Relaxed structures: P213 ZrOS(100) on Fd-3m C(100)

1 cell of ZrOS(100) on 5 of C(100), with [001] along [01-3]; the film is strained by −1.4% and −1.4% in the plane and +1.5% along its normal. The learned potential PET-MAD placed the film on the substrate, for up to three pairs of terminations. DFT then relaxed up to 6 Å on each side of the interface, with the rest of the substrate held and the rest of the film rigid, and the same atoms of each slab alone.

The interface (80 C, 10 H, 14 O, 14 S and 14 Zr atoms), relaxed in r2SCAN+rVV10:
132
Lattice="2.5165 5.0329 0 -5.0329 2.5165 0 0 0 48" pbc="T T F"
H -0.246 1.26 6.516
H -2.762 3.776 6.516
H -0.246 3.776 6.516
H -2.762 6.292 6.516
H -0.246 6.293 6.516
H -1.362 1.256 7.281
H -3.878 3.772 7.281
H -1.362 3.772 7.281
H 1.154 3.772 7.281
H -1.362 6.288 7.281
C -2.368 1.259 7.533
C 0.148 1.259 7.533
C -2.368 3.776 7.533
C 0.148 3.776 7.533
C -2.368 6.292 7.533
C -2.522 2.517 8.368
C -0.005 2.517 8.368
C -2.522 5.034 8.368
C -0.005 5.033 8.368
C 2.511 5.034 8.368
C -3.776 2.517 9.267
C -1.26 2.517 9.267
C 1.256 2.517 9.267
C -1.26 5.033 9.267
C 1.256 5.033 9.267
C -1.258 1.258 10.15
C -3.774 3.774 10.15
C -1.258 3.775 10.15
C 1.259 3.775 10.15
C -1.258 6.291 10.15
C -2.517 1.258 11.038
C 0 1.258 11.038
C -2.517 3.774 11.038
C 0 3.774 11.038
C -2.517 6.291 11.038
C 0 0 11.924
C -2.517 2.517 11.924
C 0 2.517 11.924
C -2.517 5.033 11.924
C 0 5.033 11.924
C -3.775 2.517 12.814
C -1.258 2.517 12.814
C 1.258 2.517 12.814
C -1.258 5.033 12.814
C 1.258 5.033 12.814
C -1.258 1.258 13.703
C -3.775 3.775 13.703
C -1.258 3.775 13.703
C 1.258 3.775 13.703
C -1.258 6.291 13.703
C -2.516 1.258 14.593
C 0 1.258 14.593
C -2.517 3.775 14.593
C 0 3.775 14.593
C -2.517 6.291 14.593
C 0 0 15.483
C -2.517 2.517 15.483
C 0 2.517 15.483
C -2.517 5.033 15.483
C 0 5.033 15.483
C -3.775 2.517 16.373
C -1.258 2.517 16.373
C 1.258 2.517 16.373
C -1.258 5.033 16.373
C 1.258 5.033 16.373
C -1.255 1.257 17.258
C -3.773 3.773 17.268
C -1.263 3.774 17.253
C 1.265 3.77 17.264
C -1.266 6.301 17.263
C -2.522 1.276 18.12
C 0.001 3.751 18.119
C 0.005 1.227 18.168
C -2.52 3.806 18.16
C -2.517 6.297 18.194
C -0.002 5.028 18.941
C 0.001 2.447 19.029
C -2.524 2.574 19.017
C -2.514 5.072 19.105
C -2.522 7.53 19.13
C -1.267 2.494 19.882
C 1.162 5.029 19.932
C -1.18 5.053 19.9
C -3.729 2.532 20.03
C 1.22 2.51 20.024
C -0.919 3.759 20.649
C -1.663 1.257 20.715
C 0.751 3.787 20.765
C -0.812 6.28 20.772
C -3.721 3.801 20.951
S -2.217 3.697 21.961
O 1.058 3.902 22.139
Zr 0.169 5.879 22.739
Zr 0.908 2.273 23.47
O -1.042 1.946 23.937
S -4.085 2.215 24.082
S 0.23 4.314 24.991
O -2.779 4.666 25.045
Zr -1.983 2.837 25.572
Zr -2.584 6.269 26.381
S -0.199 1.376 26.947
O -3.136 1.694 26.871
S -1.897 4.288 27.891
O 1.122 3.921 27.967
Zr 0.308 5.756 28.456
Zr 0.886 2.323 29.278
O -1.071 1.872 29.765
S -3.997 2.193 29.843
S 0.206 4.314 30.788
O -2.811 4.68 30.864
Zr -1.997 2.844 31.353
Zr -2.575 6.279 32.174
S -0.207 1.377 32.741
O -3.135 1.698 32.664
S -1.897 4.288 33.685
O 1.122 3.921 33.761
Zr 0.308 5.756 34.25
Zr 0.886 2.323 35.072
O -1.071 1.872 35.56
S -3.997 2.193 35.637
S 0.22 4.298 36.604
O -2.811 4.705 36.678
Zr -2.015 2.867 37.102
Zr -2.609 6.249 38.076
S -0.193 1.317 38.42
O -3.119 1.67 38.389
S -1.813 4.225 39.466
O 1.101 3.873 39.748
Zr 0.309 5.841 40.031
Zr 0.86 1.912 40.606
O -0.913 1.724 41.269
S -3.856 2.074 41.48

The strained slab of P213 ZrOS(100) alone (14 O, 14 S and 14 Zr atoms), relaxed in r2SCAN+rVV10:
42
Lattice="2.5165 5.0329 0 -5.0329 2.5165 0 0 0 33.6" pbc="T T F"
S -2.005 4.319 7.14
O 0.959 3.95 7.287
Zr 0.072 5.505 7.916
Zr 1.01 2.384 8.544
O -1.036 1.828 8.821
S -4.044 2.215 9.098
S 0.207 4.307 10.135
O -2.791 4.678 10.185
Zr -1.948 2.805 10.489
Zr -2.497 6.289 11.457
O -3.064 1.717 11.882
S -0.171 1.388 11.964
S -1.841 4.296 12.928
O 1.177 3.93 13.004
Zr 0.363 5.765 13.493
Zr 0.942 2.331 14.315
O -1.015 1.88 14.803
S -3.941 2.201 14.88
S 0.262 4.323 15.826
O -2.755 4.689 15.902
Zr -1.942 2.853 16.39
Zr -2.519 6.288 17.212
O -3.08 1.707 17.702
S -0.151 1.385 17.779
S -1.841 4.296 18.723
O 1.177 3.93 18.799
Zr 0.363 5.765 19.288
Zr 0.942 2.331 20.11
O -1.015 1.88 20.597
S -3.941 2.201 20.675
S 0.276 4.306 21.641
O -2.755 4.713 21.716
Zr -1.96 2.876 22.14
Zr -2.553 6.257 23.113
O -3.064 1.678 23.427
S -0.138 1.325 23.458
S -1.758 4.233 24.504
O 1.156 3.881 24.785
Zr 0.364 5.849 25.069
Zr 0.916 1.921 25.644
O -0.857 1.732 26.307
S -3.8 2.082 26.518

The strained slab of P213 ZrOS(100) alone (14 O, 14 S and 14 Zr atoms), relaxed in r2SCAN+rVV10:
42
Lattice="2.5165 5.0329 0 -5.0329 2.5165 0 0 0 32" pbc="T T F"
O -4.08 3.443 6.673
Zr -2.48 4.435 6.671
S 1.279 4.044 6.785
S -1.554 2.473 7.808
O -1.196 5.431 7.893
Zr -4.261 2.31 8.318
Zr -0.115 4.216 9.178
O 1.716 5.036 9.65
S -3.642 4.538 9.682
S -0.754 6.228 10.705
O -1.048 3.285 10.781
Zr -0.627 1.321 11.238
Zr -2.212 4.433 12.059
O -4.048 3.621 12.549
S 1.351 4.124 12.626
S -1.56 2.433 13.57
O -1.238 5.362 13.646
Zr -4.204 2.285 14.135
Zr -0.09 4.224 14.957
O 1.746 5.038 15.445
S -3.655 4.534 15.522
O -1.064 3.296 16.544
S -0.742 6.225 16.468
Zr -0.613 1.339 17.032
Zr -2.212 4.433 17.854
O -4.048 3.621 18.344
S 1.351 4.124 18.421
S -1.56 2.433 19.365
O -1.238 5.362 19.441
Zr -4.204 2.285 19.93
Zr -0.095 4.202 20.744
O 1.733 5.036 21.219
S -3.643 4.524 21.292
O -1.044 3.273 22.339
S -0.746 6.236 22.302
Zr -0.607 1.318 22.806
Zr -2.151 4.417 23.661
O -4.016 3.711 24.116
S 1.39 4.159 24.179
S -1.586 2.319 25.218
Zr -4.053 2.099 25.337
O -1.396 5.249 25.332

The interface (80 C, 10 H, 14 O, 14 S and 14 Zr atoms), relaxed in r2SCAN+rVV10:
132
Lattice="2.5165 5.0329 0 -5.0329 2.5165 0 0 0 50.4" pbc="T T F"
H -0.246 1.26 7.098
H -2.762 3.776 7.098
H -0.246 3.776 7.098
H -2.762 6.292 7.098
H -0.246 6.293 7.098
H -1.362 1.256 7.863
H -3.878 3.772 7.863
H -1.362 3.772 7.863
H 1.154 3.772 7.863
H -1.362 6.288 7.863
C -2.368 1.259 8.115
C 0.148 1.259 8.115
C -2.368 3.776 8.115
C 0.148 3.776 8.115
C -2.368 6.292 8.115
C -2.522 2.517 8.95
C -0.005 2.517 8.95
C -2.522 5.034 8.95
C -0.005 5.033 8.95
C 2.511 5.034 8.95
C -3.776 2.517 9.849
C -1.26 2.517 9.849
C 1.256 2.517 9.849
C -1.26 5.033 9.849
C 1.256 5.033 9.849
C -1.258 1.258 10.732
C -3.774 3.774 10.732
C -1.258 3.775 10.732
C 1.259 3.775 10.732
C -1.258 6.291 10.732
C -2.517 1.258 11.62
C 0 1.258 11.62
C -2.517 3.774 11.62
C 0 3.774 11.62
C -2.517 6.291 11.62
C 0 0 12.506
C -2.517 2.517 12.506
C 0 2.517 12.506
C -2.517 5.033 12.506
C 0 5.033 12.506
C -3.775 2.517 13.395
C -1.258 2.517 13.395
C 1.258 2.517 13.395
C -1.258 5.033 13.395
C 1.258 5.033 13.395
C -1.258 1.258 14.285
C -3.775 3.775 14.285
C -1.258 3.775 14.285
C 1.258 3.775 14.285
C -1.258 6.291 14.285
C -2.516 1.258 15.175
C 0 1.258 15.175
C -2.517 3.775 15.175
C 0 3.775 15.175
C -2.517 6.291 15.175
C 0 0 16.065
C -2.517 2.517 16.065
C 0 2.517 16.065
C -2.517 5.033 16.065
C 0 5.033 16.065
C -3.775 2.517 16.954
C -1.258 2.517 16.954
C 1.258 2.517 16.954
C -1.258 5.033 16.954
C 1.258 5.033 16.954
C -1.254 1.256 17.85
C -3.778 3.78 17.837
C 1.25 3.784 17.847
C -1.253 6.288 17.832
C -1.254 3.765 17.851
C -2.526 3.761 18.702
C -2.514 6.317 18.701
C 0.005 6.252 18.732
C 0.006 1.288 18.756
C 0 3.77 18.782
C -2.53 5.06 19.529
C 0.009 0.061 19.618
C -2.523 2.439 19.58
C 0.018 2.539 19.722
C -0.001 4.997 19.69
C -3.767 2.515 20.505
C -1.351 5.027 20.51
C -1.297 2.492 20.578
C 1.319 5.035 20.578
C -3.676 5.063 20.57
C -3.247 3.767 21.236
C -1.852 3.761 21.17
C -1.637 6.297 21.322
C -1.301 1.243 21.446
C 1.719 3.791 21.441
S -0.147 6.233 22.491
O -0.743 3.413 23.336
Zr 0.992 4.202 23.612
Zr -1.976 2.598 24.622
O -1.163 0.802 24.954
S -1.792 6.149 25.026
O -3.038 3.621 26.076
S -0.036 3.275 26.159
Zr 0.066 0.602 26.604
Zr -1.871 4.72 27.427
O -2.656 6.566 27.926
S -2.183 1.17 27.973
S -3.868 4.077 28.936
O -0.939 3.755 29.012
Zr 1.017 4.205 29.501
Zr -2.077 2.608 30.323
O -1.264 0.772 30.81
S -1.767 6.173 30.888
S -0.076 3.259 31.834
O -3.005 3.582 31.909
Zr 0.071 0.614 32.398
Zr -1.868 4.729 33.22
O -2.68 6.565 33.709
S -2.177 1.166 33.786
S -3.868 4.077 34.731
O -0.939 3.755 34.807
Zr 1.017 4.205 35.296
Zr -2.077 2.608 36.118
O -1.264 0.772 36.605
S -1.767 6.173 36.683
S -0.051 3.253 37.601
O -3.021 3.579 37.722
Zr 0.057 0.601 38.206
Zr -1.888 4.774 38.968
S -2.151 1.187 39.483
O -2.591 6.603 39.61
O -0.847 3.768 40.392
S -3.744 4.095 40.76
Zr 0.962 4.296 41.12
Zr -1.773 2.601 41.774
O -1.341 0.779 42.297
S -0.296 3.558 43.327

The strained slab of P213 ZrOS(100) alone (14 O, 14 S and 14 Zr atoms), relaxed in r2SCAN+rVV10:
42
Lattice="2.5165 5.0329 0 -5.0329 2.5165 0 0 0 34.56" pbc="T T F"
S -1.829 1.177 6.765
O -0.906 3.707 7.801
Zr 0.819 4.45 8.294
Zr -1.999 2.611 8.955
S -1.871 6.276 9.342
O -1.367 0.845 9.702
O -3.048 3.652 10.498
S -0.098 3.286 10.608
Zr 0.085 0.627 11.112
Zr -1.896 4.71 11.882
O -2.691 6.555 12.373
S -2.219 1.175 12.489
S -3.894 4.078 13.407
O -0.966 3.757 13.483
Zr 0.99 4.206 13.972
Zr -2.103 2.609 14.794
O -1.29 0.773 15.281
S -1.794 6.174 15.359
S -0.103 3.26 16.305
O -3.032 3.583 16.381
Zr 0.044 0.615 16.869
Zr -1.895 4.731 17.691
O -2.707 6.566 18.18
S -2.204 1.167 18.257
S -3.894 4.078 19.202
O -0.966 3.757 19.278
Zr 0.99 4.206 19.767
Zr -2.103 2.609 20.589
O -1.29 0.773 21.076
S -1.794 6.174 21.154
S -0.078 3.255 22.072
O -3.048 3.58 22.193
Zr 0.03 0.602 22.677
Zr -1.915 4.775 23.439
S -2.178 1.188 23.954
O -2.618 6.604 24.081
O -0.874 3.769 24.863
S -3.771 4.097 25.231
Zr 0.935 4.298 25.591
Zr -1.799 2.602 26.245
O -1.367 0.78 26.768
S -0.323 3.559 27.798
